Relaxed structures from a DFT study of gaseous SnCl2(NCMe); name: (acetonitrile)dichlorotin

They can include metastable forms and fragments. An ion may have rearranged or come apart. Learned potentials proposed many of the starting structures.

The neutral form of SnCl2(NCMe) (2 C, 2 Cl, 3 H, 1 N and 1 Sn atoms, singlet), relaxed in ωB97X-D3(BJ):
9
pbc="F F F"
Sn -1.914 -0.898 -1.666
Cl -2.642 0.215 0.323
Cl -0.516 0.895 -2.41
C 1.023 0.376 0.846
C 0.549 -0.846 0.22
N 0.122 -1.78 -0.299
H 0.145 0.98 1.088
H 1.578 0.142 1.755
H 1.655 0.917 0.142

The cation of SnCl2(NCMe) (2 C, 2 Cl, 3 H, 1 N and 1 Sn atoms, charge +1, doublet), relaxed in ωB97X-D3(BJ):
9
pbc="F F F"
Sn -0.556 1.851 2.039
Cl -1.838 3.197 0.724
Cl -1.715 0.374 3.328
C 0.825 -1.222 -1.369
C 0.419 -0.291 -0.335
N 0.094 0.443 0.481
H -0.027 -1.417 -2.023
H 1.642 -0.782 -1.944
H 1.156 -2.152 -0.901

The anion of SnCl2(NCMe) (2 C, 2 Cl, 3 H, 1 N and 1 Sn atoms, charge -1, doublet), relaxed in ωB97X-D3(BJ):
9
pbc="F F F"
Sn -2.622 0.915 -1.617
Cl -2.296 1.731 0.707
Cl -0.386 1.611 -2.447
C 0.539 -0.449 0.34
C 1.581 -1.226 1.003
N 2.403 -1.84 1.524
H -0.218 -1.112 -0.083
H 0.044 0.222 1.043
H 0.955 0.15 -0.471

The neutral form of SnCl(NCMe) (2 C, 1 Cl, 3 H, 1 N and 1 Sn atoms, doublet), relaxed in ωB97X-D3(BJ):
8
pbc="F F F"
Sn 0.083 -1.107 2.938
Cl -1.79 0.054 1.913
C 0.065 0.409 -1.19
C 0.749 -0.278 -0.109
N 1.238 -0.812 0.783
H -0.054 -0.26 -2.043
H 0.625 1.296 -1.486
H -0.917 0.699 -0.806

The cation of SnCl(NCMe) (2 C, 1 Cl, 3 H, 1 N and 1 Sn atoms, charge +1, singlet), relaxed in ωB97X-D3(BJ):
8
pbc="F F F"
Sn 2.135 2.31 1.08
Cl 0.868 2.149 2.983
C -0.807 -1.087 -0.861
C 0.091 -0.08 -0.328
N 0.798 0.716 0.097
H -0.564 -2.053 -0.413
H -1.835 -0.814 -0.614
H -0.686 -1.141 -1.945

The anion of SnCl(NCMe) (2 C, 1 Cl, 3 H, 1 N and 1 Sn atoms, charge -1, triplet), relaxed in ωB97X-D3(BJ):
8
pbc="F F F"
Sn 0.109 -1.801 2.964
Cl -1.842 -0.372 2.248
C 0.06 0.251 -0.455
C 0.75 0.583 -1.7
N 1.288 0.848 -2.681
H -0.1 1.145 0.146
H -0.91 -0.198 -0.661
H 0.644 -0.457 0.139
